Relaxed structures from a DFT study of MeCHO adsorbed on hydroxylated α-Al2O3(0001), with 15.3 bridging OH per nm²

They can include metastable forms and reference structures, such as a clean host or a free molecule. Learned potentials proposed many of the starting structures, and made any amorphous part.

The free adsorbate (C2H4O), relaxed in r2SCAN+rVV10:
7
C2H4O
C -0.636 -0.076 0.089
C 0.84 0.077 -0.094
O 1.674 -0.56 0.496
H -0.862 -0.838 0.831
H -1.094 -0.333 -0.87
H -1.067 0.883 0.387
H 1.145 0.847 -0.839

A slab (Al49C2H25O85), relaxed in r2SCAN+rVV10 with the first 35 atoms held:
161
Lattice="12.5758 0 0 -6.2879 10.891 0 0 0 28" pbc="T T F"
Al 0.001 0 5
Al 8.085 1.556 5
Al 3.594 3.112 5
Al -0.897 4.668 5
Al 7.187 6.224 5
Al 2.696 7.78 5
Al -1.796 9.335 5
O 11.002 0.59 5.137
O 1.299 1.069 5.137
O 3.871 1.453 5.137
O 6.511 2.146 5.137
O 9.383 2.625 5.137
O -0.621 3.009 5.137
O 2.019 3.702 5.137
O 4.892 4.181 5.137
O 7.464 4.565 5.137
O -2.472 5.258 5.137
O 0.401 5.737 5.137
O 2.972 6.121 5.137
O 5.612 6.814 5.137
O -4.091 7.293 5.137
O -1.519 7.677 5.137
O 1.121 8.369 5.137
O 3.994 8.848 5.137
O 6.565 9.233 5.137
O -3.37 9.925 5.137
O -0.498 10.404 5.137
O 2.074 10.789 5.137
Al 5.391 1.038 6.002
Al 0.899 2.594 6.002
Al 8.984 4.149 6.002
Al 4.492 5.705 6.002
Al 0.001 7.261 6.002
Al -4.49 8.817 6.002
Al 3.594 10.373 6.002
Al 2.696 0.519 6.28
Al 10.78 2.075 6.281
Al 6.289 3.631 6.281
Al 1.796 5.187 6.281
Al -2.694 6.742 6.281
Al 5.39 8.299 6.282
Al 0.899 9.854 6.28
O 4.275 0.066 7.281
O 6.789 0.559 7.278
O 9.599 0.933 7.279
O -0.216 1.621 7.28
O 2.298 2.115 7.278
O 5.107 2.489 7.279
O 7.869 3.177 7.281
O 10.382 3.67 7.277
O 0.615 4.043 7.279
O 3.376 4.733 7.282
O 5.89 5.227 7.279
O 8.699 5.601 7.278
O -1.115 6.289 7.279
O 1.399 6.782 7.277
O 4.207 7.156 7.282
O 6.969 7.844 7.282
O -3.093 8.339 7.278
O -0.284 8.713 7.277
O 2.48 9.401 7.279
O 4.993 9.894 7.279
O -4.775 10.268 7.279
Al 3.593 3.111 8.149
Al -1.794 9.333 8.15
Al 0.001 -0.001 8.151
Al 8.088 1.554 8.15
Al -0.897 4.667 8.152
Al 7.188 6.221 8.151
Al 2.694 7.779 8.153
Al 5.389 1.037 8.609
Al 0.895 2.597 8.613
Al 8.983 4.149 8.61
Al 4.485 5.708 8.612
Al -0.001 7.26 8.612
Al -4.494 8.818 8.611
Al 3.592 10.372 8.612
O 8.361 0.12 9.464
O 11.187 0.477 9.469
O 1.114 0.967 9.467
O 3.871 1.678 9.463
O 6.696 2.033 9.466
O 9.197 2.519 9.466
O -0.624 3.23 9.463
O 2.203 3.588 9.474
O 4.709 4.078 9.466
O 7.463 4.789 9.463
O -2.29 5.144 9.465
O 0.21 5.627 9.458
O 2.967 6.343 9.469
O 5.794 6.698 9.476
O 8.297 7.188 9.466
O -1.522 7.902 9.46
O 1.306 8.263 9.459
O 3.808 8.743 9.469
O 6.565 9.457 9.465
O -3.188 9.814 9.468
O -0.685 10.3 9.466
Al 2.696 0.52 10.382
Al 10.781 2.074 10.388
Al 6.295 3.629 10.376
Al 1.784 5.184 10.403
Al -2.691 6.739 10.383
Al 5.391 8.298 10.389
Al 0.899 9.85 10.385
Al 12.555 0.023 10.723
Al 8.065 1.571 10.721
Al 3.578 3.132 10.716
Al -0.918 4.685 10.725
Al 7.167 6.247 10.724
Al 2.67 7.794 10.726
Al -1.82 9.354 10.721
O 6.939 0.443 11.611
H 4.833 0.593 11.64
O 9.605 1.095 11.568
O -0.423 1.543 11.629
O 2.466 2.003 11.626
O 5.121 2.656 11.563
O 7.669 3.096 11.627
O -2.05 3.555 11.609
H 8.434 3.699 11.641
O 0.616 4.22 11.581
O 3.19 4.663 11.613
O 6.064 5.102 11.636
H 3.918 5.308 11.598
O 8.708 5.768 11.567
O -1.324 6.212 11.618
O 1.521 6.678 11.572
H -0.565 6.82 11.633
O 4.215 7.319 11.573
O 6.765 7.767 11.63
O -2.944 8.223 11.609
O -0.279 8.883 11.566
O 2.272 9.318 11.63
O 5.145 9.778 11.614
H 3.024 9.934 11.65
O -4.766 10.442 11.57
O -2.216 10.88 11.627
H 0.319 2.17 11.661
H 7.52 8.379 11.651
H 7.338 0.151 12.434
H 2.906 1.665 12.411
H -1.655 3.285 12.442
H 6.549 4.77 12.397
H -2.542 7.933 12.432
H 5.552 9.491 12.435
H 9.777 1.355 12.472
H 5.312 2.906 12.466
H 0.75 4.493 12.497
H 8.887 6.026 12.47
H 1.678 6.469 12.497
H 4.358 7.612 12.473
H -0.112 9.131 12.474
H -4.608 10.712 12.474
H 4.655 5.374 13.722
H 2.802 3.627 13.974
O 1.595 5.231 14.109
C 2.692 4.711 14.164
C 3.937 5.437 14.546
H 3.721 6.48 14.776
H 4.391 4.95 15.414

A slab (Al49C2H25O85), relaxed in r2SCAN+rVV10 with the first 35 atoms held:
161
Lattice="12.5758 0 0 -6.2879 10.891 0 0 0 28" pbc="T T F"
Al 0.001 0 5
Al 8.085 1.556 5
Al 3.594 3.112 5
Al -0.897 4.668 5
Al 7.187 6.224 5
Al 2.696 7.78 5
Al -1.796 9.335 5
O 11.002 0.59 5.137
O 1.299 1.069 5.137
O 3.871 1.453 5.137
O 6.511 2.146 5.137
O 9.383 2.625 5.137
O -0.621 3.009 5.137
O 2.019 3.702 5.137
O 4.892 4.181 5.137
O 7.464 4.565 5.137
O -2.472 5.258 5.137
O 0.401 5.737 5.137
O 2.972 6.121 5.137
O 5.612 6.814 5.137
O -4.091 7.293 5.137
O -1.519 7.677 5.137
O 1.121 8.369 5.137
O 3.994 8.848 5.137
O 6.565 9.233 5.137
O -3.37 9.925 5.137
O -0.498 10.404 5.137
O 2.074 10.789 5.137
Al 5.391 1.038 6.002
Al 0.899 2.594 6.002
Al 8.984 4.149 6.002
Al 4.492 5.705 6.002
Al 0.001 7.261 6.002
Al -4.49 8.817 6.002
Al 3.594 10.373 6.002
Al 2.695 0.519 6.281
Al 10.78 2.075 6.281
Al 6.288 3.631 6.282
Al 1.798 5.186 6.281
Al -2.694 6.742 6.281
Al 5.391 8.299 6.281
Al 0.899 9.854 6.28
O 4.275 0.066 7.282
O 6.788 0.56 7.279
O 9.597 0.933 7.278
O -0.217 1.622 7.279
O 2.298 2.115 7.277
O 5.106 2.489 7.282
O 7.867 3.177 7.282
O 10.381 3.671 7.278
O 0.614 4.045 7.277
O 3.379 4.734 7.28
O 5.891 5.226 7.279
O 8.699 5.601 7.279
O -1.114 6.289 7.281
O 1.399 6.783 7.278
O 4.209 7.156 7.279
O 6.971 7.844 7.28
O -3.092 8.338 7.279
O -0.283 8.713 7.279
O 2.479 9.4 7.28
O 4.992 9.894 7.277
O -4.774 10.267 7.279
Al -1.796 9.334 8.149
Al 0.002 0 8.152
Al 8.086 1.554 8.151
Al 3.592 3.111 8.153
Al -0.896 4.665 8.15
Al 7.188 6.223 8.151
Al 2.698 7.777 8.15
Al 5.383 1.04 8.612
Al 0.897 2.593 8.612
Al 8.98 4.15 8.611
Al 4.49 5.704 8.612
Al -0.001 7.26 8.609
Al -4.494 8.82 8.613
Al 3.593 10.373 8.61
O 8.362 0.121 9.463
O 11.184 0.476 9.465
O 1.108 0.96 9.458
O 3.865 1.675 9.469
O 6.692 2.03 9.476
O 9.196 2.52 9.466
O -0.623 3.234 9.46
O 2.204 3.595 9.459
O 4.706 4.076 9.469
O 7.463 4.789 9.465
O -2.289 5.147 9.468
O 0.213 5.633 9.466
O 2.971 6.343 9.464
O 5.797 6.701 9.469
O 8.3 7.19 9.467
O -1.519 7.901 9.463
O 1.307 8.256 9.466
O 3.807 8.742 9.466
O 6.562 9.453 9.463
O -3.187 9.811 9.474
O -0.68 10.301 9.466
Al 2.682 0.517 10.403
Al 10.783 2.072 10.383
Al 6.289 3.631 10.389
Al 1.797 5.182 10.385
Al -2.694 6.743 10.382
Al 5.392 8.297 10.389
Al 0.905 9.852 10.376
Al 12.556 0.017 10.725
Al 8.065 1.579 10.725
Al 3.568 3.126 10.726
Al -0.922 4.687 10.722
Al 7.165 6.247 10.723
Al 2.675 7.795 10.721
Al -1.811 9.355 10.716
O 6.963 0.434 11.636
H 4.815 0.641 11.599
O 9.607 1.1 11.567
O -0.426 1.544 11.619
O 2.42 2.01 11.573
H 0.334 2.153 11.634
O 5.113 2.65 11.573
O 7.663 3.099 11.631
O -2.046 3.556 11.609
O 0.619 4.215 11.566
O 3.17 4.65 11.63
O 6.043 5.11 11.614
H 3.922 5.266 11.65
O 8.708 5.774 11.57
O -1.318 6.212 11.627
O 1.549 6.666 11.61
H -0.556 6.817 11.64
O 4.215 7.319 11.568
O 6.763 7.766 11.629
O -2.924 8.226 11.627
O -0.268 8.879 11.563
O 2.28 9.319 11.627
O 5.137 9.778 11.609
H 3.045 9.921 11.641
O -4.774 10.444 11.582
O -2.2 10.886 11.613
H 8.418 3.712 11.651
H 7.505 8.393 11.662
H 7.449 0.101 12.396
H -1.644 3.266 12.432
H 6.449 4.823 12.436
H 1.948 6.374 12.434
H -2.482 7.888 12.41
H 5.531 9.508 12.442
H 9.785 1.359 12.47
H 2.577 1.801 12.498
H 5.257 2.94 12.474
H 0.787 4.463 12.474
H 8.866 6.044 12.473
H 4.387 7.578 12.472
H -0.077 9.13 12.466
H -4.64 10.719 12.498
H 5.557 0.696 13.713
H -2.591 9.848 13.969
O 2.499 0.568 14.108
C 3.594 0.041 14.16
C 4.844 0.759 14.54
H 4.635 1.802 14.776
H 5.3 0.265 15.403

A slab (Al49C2H25O85), relaxed in r2SCAN+rVV10 with the first 35 atoms held:
161
Lattice="12.5758 0 0 -6.2879 10.891 0 0 0 28" pbc="T T F"
Al 0.001 0 5
Al 8.085 1.556 5
Al 3.594 3.112 5
Al -0.897 4.668 5
Al 7.187 6.224 5
Al 2.696 7.78 5
Al -1.796 9.335 5
O 11.002 0.59 5.137
O 1.299 1.069 5.137
O 3.871 1.453 5.137
O 6.511 2.146 5.137
O 9.383 2.625 5.137
O -0.621 3.009 5.137
O 2.019 3.702 5.137
O 4.892 4.181 5.137
O 7.464 4.565 5.137
O -2.472 5.258 5.137
O 0.401 5.737 5.137
O 2.972 6.121 5.137
O 5.612 6.814 5.137
O -4.091 7.293 5.137
O -1.519 7.677 5.137
O 1.121 8.369 5.137
O 3.994 8.848 5.137
O 6.565 9.233 5.137
O -3.37 9.925 5.137
O -0.498 10.404 5.137
O 2.074 10.789 5.137
Al 5.391 1.038 6.002
Al 0.899 2.594 6.002
Al 8.984 4.149 6.002
Al 4.492 5.705 6.002
Al 0.001 7.261 6.002
Al -4.49 8.817 6.002
Al 3.594 10.373 6.002
Al 2.696 0.52 6.281
Al 10.779 2.075 6.281
Al 6.289 3.631 6.281
Al 1.797 5.187 6.282
Al -2.694 6.742 6.28
Al 5.39 8.298 6.281
Al 0.899 9.854 6.281
O 4.275 0.066 7.281
O 6.789 0.559 7.277
O 9.598 0.932 7.279
O -0.216 1.622 7.282
O 2.297 2.116 7.279
O 5.106 2.489 7.278
O 7.868 3.177 7.279
O 10.382 3.671 7.277
O 0.614 4.045 7.282
O 3.376 4.733 7.282
O 5.889 5.227 7.278
O 8.699 5.601 7.277
O -1.113 6.29 7.279
O 1.4 6.782 7.279
O 4.208 7.157 7.279
O 6.97 7.845 7.281
O -3.092 8.339 7.278
O -0.282 8.712 7.279
O 2.479 9.4 7.28
O 4.993 9.894 7.279
O -4.774 10.269 7.279
Al 0 -0.001 8.149
Al 8.086 1.556 8.152
Al 3.595 3.11 8.151
Al -0.899 4.668 8.153
Al 7.188 6.222 8.15
Al 2.696 7.779 8.151
Al -1.793 9.333 8.15
Al 5.39 1.038 8.61
Al 0.892 2.597 8.612
Al 8.981 4.149 8.612
Al 4.489 5.706 8.611
Al -0.001 7.261 8.612
Al -4.492 8.817 8.609
Al 3.59 10.376 8.613
O 8.358 0.119 9.463
O 11.186 0.477 9.474
O 1.116 0.966 9.466
O 3.87 1.677 9.463
O 6.693 2.032 9.465
O 9.193 2.515 9.458
O -0.626 3.231 9.469
O 2.201 3.586 9.476
O 4.704 4.077 9.466
O 7.461 4.79 9.461
O -2.287 5.152 9.458
O 0.215 5.632 9.469
O 2.971 6.345 9.465
O 5.795 6.703 9.468
O 8.298 7.189 9.466
O -1.52 7.899 9.464
O 1.306 8.257 9.469
O 3.809 8.746 9.467
O 6.566 9.457 9.463
O -3.185 9.812 9.466
O -0.684 10.299 9.466
Al 2.702 0.518 10.376
Al 10.766 2.073 10.403
Al 6.291 3.628 10.383
Al 1.798 5.187 10.388
Al -2.694 6.738 10.384
Al 5.391 8.299 10.382
Al 0.9 9.853 10.388
Al 12.561 0.02 10.716
Al 8.065 1.574 10.725
Al 3.574 3.135 10.724
Al -0.923 4.683 10.725
Al 7.162 6.243 10.721
Al 2.674 7.803 10.723
Al -1.816 9.351 10.721
O 6.934 0.443 11.609
H 4.841 0.587 11.64
O 9.599 1.109 11.582
O -0.403 1.551 11.613
O 2.471 1.99 11.636
H 0.325 2.196 11.598
O 5.115 2.656 11.567
O 7.659 3.101 11.619
O 10.504 3.567 11.571
H 8.418 3.709 11.633
O 0.622 4.208 11.573
O 3.172 4.656 11.631
O 6.039 5.112 11.61
O 8.704 5.772 11.566
O -1.321 6.207 11.63
O 1.552 6.666 11.614
H -0.569 6.823 11.65
O 4.216 7.33 11.57
O 6.766 7.769 11.627
O -2.942 8.222 11.61
H 7.528 8.374 11.641
O -0.276 8.875 11.568
O 2.271 9.323 11.629
O 5.16 9.783 11.626
O -4.759 10.435 11.563
O -2.211 10.876 11.627
H 3.927 5.268 11.651
H 3.014 9.949 11.661
H 7.328 0.173 12.442
H 2.957 1.657 12.396
H 6.441 4.822 12.432
H 1.96 6.379 12.435
H -2.544 7.93 12.434
H 5.597 9.448 12.413
H 9.736 1.38 12.498
H 5.294 2.915 12.471
H -1.92 3.36 12.497
H 0.764 4.504 12.472
H 8.871 6.02 12.474
H 4.375 7.6 12.474
H -0.104 9.134 12.472
H -4.57 10.688 12.466
H 1.067 2.321 13.703
H 11.82 0.552 13.997
O 10.584 2.135 14.107
C -0.884 1.637 14.165
C 0.349 2.393 14.525
H 0.116 3.437 14.731
H 0.812 1.935 15.404

A slab (Al49C2H25O85), relaxed in r2SCAN+rVV10 with the first 35 atoms held:
161
Lattice="12.5758 0 0 -6.2879 10.891 0 0 0 28" pbc="T T F"
Al 0.001 0 5
Al 8.085 1.556 5
Al 3.594 3.112 5
Al -0.897 4.668 5
Al 7.187 6.224 5
Al 2.696 7.78 5
Al -1.796 9.335 5
O 11.002 0.59 5.137
O 1.299 1.069 5.137
O 3.871 1.453 5.137
O 6.511 2.146 5.137
O 9.383 2.625 5.137
O -0.621 3.009 5.137
O 2.019 3.702 5.137
O 4.892 4.181 5.137
O 7.464 4.565 5.137
O -2.472 5.258 5.137
O 0.401 5.737 5.137
O 2.972 6.121 5.137
O 5.612 6.814 5.137
O -4.091 7.293 5.137
O -1.519 7.677 5.137
O 1.121 8.369 5.137
O 3.994 8.848 5.137
O 6.565 9.233 5.137
O -3.37 9.925 5.137
O -0.498 10.404 5.137
O 2.074 10.789 5.137
Al 5.391 1.038 6.002
Al 0.899 2.594 6.002
Al 8.984 4.149 6.002
Al 4.492 5.705 6.002
Al 0.001 7.261 6.002
Al -4.49 8.817 6.002
Al 3.594 10.373 6.002
Al 2.696 0.519 6.281
Al 10.78 2.075 6.281
Al 6.288 3.631 6.281
Al 1.797 5.187 6.281
Al -2.694 6.743 6.281
Al 5.391 8.298 6.281
Al 0.898 9.854 6.281
O 4.276 0.066 7.28
O 6.79 0.559 7.278
O 9.598 0.933 7.28
O -0.219 1.621 7.281
O 2.297 2.115 7.277
O 5.106 2.489 7.279
O 7.869 3.178 7.28
O 10.382 3.671 7.278
O 0.614 4.044 7.278
O 3.378 4.734 7.28
O 5.891 5.227 7.278
O 8.7 5.6 7.28
O -1.114 6.288 7.281
O 1.399 6.783 7.279
O 4.208 7.157 7.279
O 6.97 7.844 7.281
O -3.092 8.337 7.277
O -0.283 8.712 7.279
O 2.479 9.401 7.281
O 4.992 9.895 7.28
O -4.775 10.267 7.277
Al 8.085 1.556 8.148
Al 0.003 -0.001 8.151
Al 3.593 3.11 8.153
Al -0.896 4.666 8.151
Al 7.188 6.222 8.151
Al 2.696 7.777 8.151
Al -1.795 9.334 8.151
Al 5.385 1.038 8.612
Al 0.897 2.594 8.612
Al 8.981 4.151 8.611
Al 4.488 5.704 8.611
Al -0.002 7.262 8.612
Al -4.491 8.817 8.611
Al 3.59 10.374 8.611
O 8.363 0.122 9.468
O 11.179 0.473 9.48
O 1.109 0.96 9.459
O 3.865 1.676 9.463
O 6.694 2.034 9.465
O 9.198 2.523 9.467
O -0.623 3.232 9.463
O 2.204 3.593 9.462
O 4.704 4.076 9.467
O 7.461 4.788 9.465
O -2.288 5.144 9.47
O 0.214 5.632 9.466
O 2.971 6.345 9.463
O 5.796 6.701 9.468
O 8.298 7.187 9.467
O -1.52 7.9 9.463
O 1.305 8.258 9.47
O 3.806 8.745 9.466
O 6.564 9.454 9.463
O -3.185 9.812 9.463
O -0.682 10.299 9.464
Al 2.696 0.515 10.391
Al 10.783 2.073 10.387
Al 6.285 3.629 10.388
Al 1.8 5.184 10.386
Al -2.692 6.742 10.387
Al 5.389 8.296 10.376
Al 0.898 9.853 10.389
Al 12.562 0.017 10.723
Al 8.059 1.576 10.713
Al 3.567 3.126 10.727
Al -0.918 4.691 10.723
Al 7.165 6.242 10.723
Al 2.673 7.8 10.723
Al -1.819 9.358 10.721
O 6.939 0.444 11.609
O 9.592 1.123 11.602
O -0.418 1.541 11.623
O 2.423 2.003 11.584
H 0.347 2.143 11.641
O 5.112 2.653 11.563
O 7.662 3.098 11.627
O -2.031 3.553 11.626
H 8.406 3.724 11.644
O 0.623 4.214 11.565
O 3.169 4.651 11.629
O 6.038 5.112 11.61
O 8.706 5.763 11.568
O -1.322 6.211 11.629
O 1.55 6.667 11.609
O 4.217 7.325 11.566
O 6.768 7.768 11.63
O -2.945 8.222 11.605
H 7.528 8.377 11.64
O -0.278 8.88 11.569
O 2.273 9.32 11.633
O 5.156 9.772 11.629
O -4.761 10.433 11.567
O -2.223 10.875 11.621
H 4.806 0.611 11.657
H 3.926 5.261 11.651
H -0.57 6.826 11.653
H 3.024 9.935 11.666
H 7.341 0.162 12.433
H 9.664 1.564 12.449
H -1.58 3.261 12.423
H 6.425 4.823 12.439
H 1.941 6.378 12.437
H -2.556 7.947 12.438
H 5.619 9.411 12.39
H 2.656 1.769 12.485
H 5.274 2.879 12.478
H 0.803 4.447 12.475
H 8.88 6.017 12.473
H 4.376 7.59 12.471
H -0.121 9.152 12.473
H -4.551 10.716 12.46
H 10.863 0.4 13.83
O 1.269 0.872 14.287
H 6.64 9.976 14.283
C 0.278 0.192 14.405
C 11.483 0.693 14.684
H 11.474 1.774 14.811
H 11.075 0.192 15.567
